Relaxed crystal structures

PtGaTaTe5 (P63mc), relaxed in r2SCAN+rVV10:
{"group": "P6_3mc", "cell": {"a": 3.929, "c": 33.174}, "sites": [["Pt", "2b", "1/3", "2/3", 0], ["Ga", "2a", 0, 0, 0.1841], ["Ta", "2b", "1/3", "2/3", 0.3129], ["Te", "2a", 0, 0, 0.0428], ["Te", "2a", 0, 0, 0.2633], ["Te", "2a", 0, 0, 0.3641], ["Te", "2b", "1/3", "2/3", 0.4573], ["Te", "2b", "1/3", "2/3", 0.6448]]}

PtGaTaTe5 (P-3m1), relaxed in r2SCAN+rVV10:
{"group": "P-3m1", "cell": {"a": 3.945, "c": 32.998}, "sites": [["Ga", "2c", 0, 0, 0.0366], ["Te", "2d", "1/3", "2/3", 0.0763], ["Te", "2d", "2/3", "1/3", 0.1783], ["Ta", "2c", 0, 0, 0.2295], ["Te", "2d", "1/3", "2/3", 0.2806], ["Te", "2d", "2/3", "1/3", 0.3741], ["Pt", "2c", 0, 0, 0.4172], ["Te", "2d", "1/3", "2/3", 0.4593]]}

PtGaTaTe5 (P-3), relaxed in r2SCAN+rVV10:
{"group": "P-3", "cell": {"a": 7.012, "c": 21.224}, "sites": [["Ta", "1a", 0, 0, 0], ["Ta", "3e", 0.5, 0, 0], ["Te", "6g", 0.1672, 0.3331, 0.0889], ["Te", "2d", "2/3", "1/3", 0.0896], ["Te", "6g", 0.0406, 0.3314, 0.2716], ["Te", "6g", 0.2924, 0.336, 0.4235], ["Pt", "2c", 0, 0, 0.3485], ["Pt", "2d", "1/3", "2/3", 0.3471], ["Ga", "2d", "2/3", "1/3", 0.2904], ["Ga", "2d", "2/3", "1/3", 0.4028]]}

PtGaTe3 (R-3), no spin, relaxed in r2SCAN+rVV10:
{"group": "R-3", "cell": {"a": 6.84, "c": 20.126}, "sites": [["Pt", "6c", 0, 0, 0.3345], ["Ga", "6c", 0, 0, 0.0591], ["Te", "18f", 0.3792, 0.0037, 0.0823]]}

PtGaTaTe5 (C2/m), relaxed in r2SCAN+rVV10:
{"group": "C2/m", "cell": {"a": 20.454, "b": 3.947, "c": 32.765, "beta": 89.13}, "sites": [["Ga", "4i", -0.0006, 0, 0.0367], ["Ga", "4i", 0.331, 0, 0.0374], ["Ga", "4i", 0.667, 0, 0.0365], ["Te", "4i", 0.1101, 0, 0.0763], ["Te", "4i", 0.4425, 0, 0.076], ["Te", "4i", 0.7756, 0, 0.0783], ["Te", "4i", 0.2233, 0, 0.1884], ["Te", "4i", 0.5507, 0, 0.1751], ["Te", "4i", 0.8935, 0, 0.1753], ["Ta", "4i", 0.0018, 0, 0.2305], ["Ta", "4i", 0.3554, 0, 0.2301], ["Ta", "4i", 0.6467, 0, 0.2305], ["Te", "4i", 0.1089, 0, 0.2855], ["Te", "4i", 0.4514, 0, 0.285], ["Te", "4i", 0.779, 0, 0.2733], ["Te", "4i", 0.2262, 0, 0.3716], ["Te", "4i", 0.5578, 0, 0.3736], ["Te", "4i", 0.8912, 0, 0.373], ["Pt", "4i", 0.0015, 0, 0.4165], ["Pt", "4i", 0.3351, 0, 0.4162], ["Pt", "4i", 0.6691, 0, 0.4153], ["Te", "4i", 0.1128, 0, 0.458], ["Te", "4i", 0.445, 0, 0.4592], ["Te", "4i", 0.7785, 0, 0.4584]]}

PtGaTaTe5 (P-3m1), relaxed in r2SCAN+rVV10:
{"group": "P-3m1", "cell": {"a": 7.908, "c": 32.56}, "sites": [["Ga", "2c", 0, 0, 0.0372], ["Ga", "6i", 0.4998, 0.5002, 0.0371], ["Te", "6i", 0.1672, 0.8328, 0.0772], ["Te", "2d", "2/3", "1/3", 0.077], ["Te", "6i", 0.8364, 0.1636, 0.1757], ["Te", "2d", "1/3", "2/3", 0.1895], ["Ta", "2c", 0, 0, 0.2327], ["Ta", "6i", 0.529, 0.471, 0.2294], ["Te", "6i", 0.1686, 0.8314, 0.278], ["Te", "2d", "2/3", "1/3", 0.2913], ["Te", "6i", 0.8358, 0.1642, 0.3729], ["Te", "2d", "1/3", "2/3", 0.3722], ["Pt", "2c", 0, 0, 0.4176], ["Pt", "6i", 0.4998, 0.5002, 0.4157], ["Te", "6i", 0.1678, 0.8322, 0.459], ["Te", "2d", "2/3", "1/3", 0.4578]]}

PtGaTaTe5 (Cm), relaxed in r2SCAN+rVV10:
{"group": "Cm", "cell": {"a": 20.434, "b": 3.941, "c": 32.998, "beta": 89.36}, "sites": [["Ga", "2a", 0, 0, 0.0369], ["Ga", "2a", 0.3308, 0, 0.0384], ["Ga", "2a", 0.6661, 0, 0.0378], ["Ga", "2a", 0.001, 0, 0.9639], ["Ga", "2a", 0.3328, 0, 0.9652], ["Ga", "2a", 0.667, 0, 0.9645], ["Te", "2a", 0.1098, 0, 0.0775], ["Te", "2a", 0.4431, 0, 0.076], ["Te", "2a", 0.7754, 0, 0.0788], ["Te", "2a", 0.2228, 0, 0.1878], ["Te", "2a", 0.5511, 0, 0.1748], ["Te", "2a", 0.8935, 0, 0.174], ["Ta", "2a", 0.001, 0, 0.2291], ["Ta", "2a", 0.3558, 0, 0.2285], ["Ta", "2a", 0.6468, 0, 0.2303], ["Te", "2a", 0.1079, 0, 0.285], ["Te", "2a", 0.4518, 0, 0.2837], ["Te", "2a", 0.7794, 0, 0.2711], ["Te", "2a", 0.5593, 0, 0.3841], ["Te", "2a", 0.8866, 0, 0.3708], ["Te", "2a", 0.2311, 0, 0.3699], ["Ta", "2a", 0.3386, 0, 0.4257], ["Ta", "2a", 0.6924, 0, 0.4243], ["Ta", "2a", 0.9825, 0, 0.4261], ["Te", "2a", 0.4457, 0, 0.4807], ["Te", "2a", 0.7878, 0, 0.4797], ["Te", "2a", 0.1159, 0, 0.4672], ["Te", "2a", 0.2281, 0, 0.567], ["Te", "2a", 0.5636, 0, 0.5656], ["Te", "2a", 0.895, 0, 0.5673], ["Pt", "2a", 0.0065, 0, 0.609], ["Pt", "2a", 0.3389, 0, 0.6102], ["Pt", "2a", 0.6725, 0, 0.6102], ["Te", "2a", 0.116, 0, 0.6521], ["Te", "2a", 0.4504, 0, 0.6514], ["Te", "2a", 0.7829, 0, 0.6527], ["Te", "2a", 0.2261, 0, 0.7339], ["Te", "2a", 0.5594, 0, 0.7341], ["Te", "2a", 0.893, 0, 0.7339], ["Pt", "2a", 0.0033, 0, 0.7763], ["Pt", "2a", 0.3366, 0, 0.776], ["Pt", "2a", 0.6699, 0, 0.7761], ["Te", "2a", 0.1138, 0, 0.8195], ["Te", "2a", 0.4468, 0, 0.8196], ["Te", "2a", 0.7804, 0, 0.8194], ["Te", "2a", 0.2231, 0, 0.9244], ["Te", "2a", 0.5569, 0, 0.9239], ["Te", "2a", 0.8893, 0, 0.9253]]}

PtGaTaTe5 (P21/m), no spin, relaxed in r2SCAN+rVV10:
{"group": "P2_1/m", "cell": {"a": 6.866, "b": 3.964, "c": 32.069, "beta": 88.64}, "sites": [["Te", "2e", 0.5882, 0.25, 0.0511], ["Te", "2e", 0.0554, 0.75, 0.0575], ["Ga", "2e", 0.8943, 0.25, 0.1023], ["Ga", "2e", 0.4025, 0.75, 0.0866], ["Te", "2e", 0.9268, 0.25, 0.1846], ["Te", "2e", 0.4177, 0.75, 0.1677], ["Ta", "2e", 0.3288, 0.25, 0.2246], ["Ta", "2e", 0.6905, 0.75, 0.2284], ["Te", "2e", 0.6003, 0.25, 0.2861], ["Te", "2e", 0.0905, 0.75, 0.2683], ["Te", "2e", 0.9338, 0.25, 0.3706], ["Te", "2e", 0.4258, 0.75, 0.3716], ["Pt", "2e", 0.258, 0.25, 0.4158], ["Pt", "2e", 0.7587, 0.75, 0.4143], ["Te", "2e", 0.5889, 0.25, 0.4579], ["Te", "2e", 0.0849, 0.75, 0.4582]]}

PtGaTaTe5 (P31m), relaxed in r2SCAN+rVV10:
{"group": "P31m", "cell": {"a": 6.889, "c": 32.167}, "sites": [["Ga", "3c", 0.3297, 0, 0.037], ["Ga", "3c", 0.3299, 0, 0.9619], ["Te", "1a", 0, 0, 0.0787], ["Te", "2b", "1/3", "2/3", 0.0764], ["Te", "3c", 0.6431, 0, 0.1799], ["Ta", "3c", 0.2692, 0, 0.2303], ["Te", "1a", 0, 0, 0.293], ["Te", "2b", "1/3", "2/3", 0.276], ["Te", "3c", 0.6636, 0, 0.3709], ["Pt", "3c", 0.3321, 0, 0.4145], ["Te", "1a", 0, 0, 0.4575], ["Te", "2b", "1/3", "2/3", 0.457], ["Te", "3c", 0.6667, 0, 0.5403], ["Pt", "3c", 0.333, 0, 0.5829], ["Te", "1a", 0, 0, 0.6271], ["Te", "2b", "1/3", "2/3", 0.6262], ["Te", "3c", 0.6444, 0, 0.7172], ["Ta", "3c", 0.2681, 0, 0.7685], ["Te", "1a", 0, 0, 0.8316], ["Te", "2b", "1/3", "2/3", 0.8124], ["Te", "3c", 0.6629, 0, 0.9218]]}

PtGaTaTe5 (C2/m), relaxed in r2SCAN+rVV10:
{"group": "C2/m", "cell": {"a": 13.685, "b": 7.928, "c": 32.425, "beta": 90.18}, "sites": [["Ga", "4i", 0.0003, 0, 0.0369], ["Ga", "4i", 0.5004, 0, 0.0374], ["Ga", "8j", 0.2505, 0.25, 0.0374], ["Te", "4i", 0.1664, 0, 0.0772], ["Te", "4i", 0.6678, 0, 0.0777], ["Te", "8j", 0.4182, 0.2518, 0.0773], ["Te", "4i", 0.3342, 0, 0.1693], ["Te", "4i", 0.8326, 0, 0.1877], ["Te", "8j", 0.084, 0.2557, 0.1838], ["Ta", "4i", 0.0103, 0, 0.2293], ["Ta", "4i", 0.4686, 0, 0.2325], ["Ta", "8j", 0.2599, 0.1936, 0.2323], ["Te", "4i", 0.1618, 0, 0.2894], ["Te", "4i", 0.6647, 0, 0.2724], ["Te", "8j", 0.4158, 0.2552, 0.2853], ["Te", "4i", 0.3328, 0, 0.3731], ["Te", "4i", 0.8298, 0, 0.372], ["Te", "8j", 0.0826, 0.2541, 0.3722], ["Pt", "4i", -0.0011, 0, 0.4147], ["Pt", "4i", 0.4992, 0, 0.4167], ["Pt", "8j", 0.2491, 0.25, 0.416], ["Te", "4i", 0.1652, 0, 0.4582], ["Te", "4i", 0.6667, 0, 0.4591], ["Te", "8j", 0.4166, 0.2519, 0.4585]]}

PtGaTaTe5 (P21/m), relaxed in r2SCAN+rVV10:
{"group": "P2_1/m", "cell": {"a": 6.876, "b": 3.925, "c": 65.269, "beta": 88.96}, "sites": [["Te", "2e", 0.5807, 0.25, 0.0275], ["Te", "2e", 0.0809, 0.75, 0.0272], ["Ga", "2e", 0.9106, 0.25, 0.0474], ["Ga", "2e", 0.4082, 0.75, 0.0476], ["Ga", "2e", 0.9051, 0.25, 0.0845], ["Ga", "2e", 0.4011, 0.75, 0.0846], ["Te", "2e", 0.569, 0.25, 0.1044], ["Te", "2e", 0.066, 0.75, 0.1049], ["Te", "2e", 0.9026, 0.25, 0.1602], ["Te", "2e", 0.4008, 0.75, 0.1534], ["Ta", "2e", 0.2797, 0.25, 0.1816], ["Ta", "2e", 0.6844, 0.75, 0.1828], ["Te", "2e", 0.5594, 0.25, 0.2112], ["Te", "2e", 0.0604, 0.75, 0.204], ["Te", "2e", 0.4543, 0.75, 0.26], ["Te", "2e", 0.9518, 0.25, 0.2522], ["Ta", "2e", 0.8362, 0.75, 0.2806], ["Ta", "2e", 0.2303, 0.25, 0.2818], ["Te", "2e", 0.1162, 0.75, 0.3101], ["Te", "2e", 0.6126, 0.25, 0.303], ["Te", "2e", 0.9452, 0.25, 0.3519], ["Te", "2e", 0.4534, 0.75, 0.3514], ["Pt", "2e", 0.2782, 0.25, 0.373], ["Pt", "2e", 0.7772, 0.75, 0.3737], ["Te", "2e", 0.6041, 0.25, 0.3949], ["Te", "2e", 0.1082, 0.75, 0.3945], ["Te", "2e", 0.9307, 0.25, 0.4358], ["Te", "2e", 0.4304, 0.75, 0.4359], ["Pt", "2e", 0.259, 0.25, 0.4574], ["Pt", "2e", 0.7594, 0.75, 0.4574], ["Te", "2e", 0.5879, 0.25, 0.4789], ["Te", "2e", 0.0879, 0.75, 0.479]]}

PtGaTaTe5 (C2/m), relaxed in r2SCAN+rVV10:
{"group": "C2/m", "cell": {"a": 34.727, "b": 3.859, "c": 15.154, "beta": 113.52}, "sites": [["Pt", "4i", 0.0233, 0, 0.2807], ["Pt", "4i", 0.2078, 0, 0.651], ["Ga", "4i", 0.1444, 0, 0.0732], ["Ga", "4i", 0.2837, 0, 0.7482], ["Ta", "4i", 0.3631, 0, 0.437], ["Ta", "4i", 0.4561, 0, 0.1704], ["Te", "4i", 0.0615, 0, 0.9816], ["Te", "4i", 0.0876, 0, 0.605], ["Te", "4i", 0.1041, 0, 0.4174], ["Te", "4i", 0.0993, 0, 0.808], ["Te", "4i", 0.1636, 0, 0.2604], ["Te", "4i", 0.2898, 0, 0.4662], ["Te", "4i", 0.3115, 0, 0.9539], ["Te", "4i", 0.3073, 0, 0.2467], ["Te", "4i", 0.4638, 0, 0.8263], ["Te", "4i", 0.4979, 0, 0.3655]]}
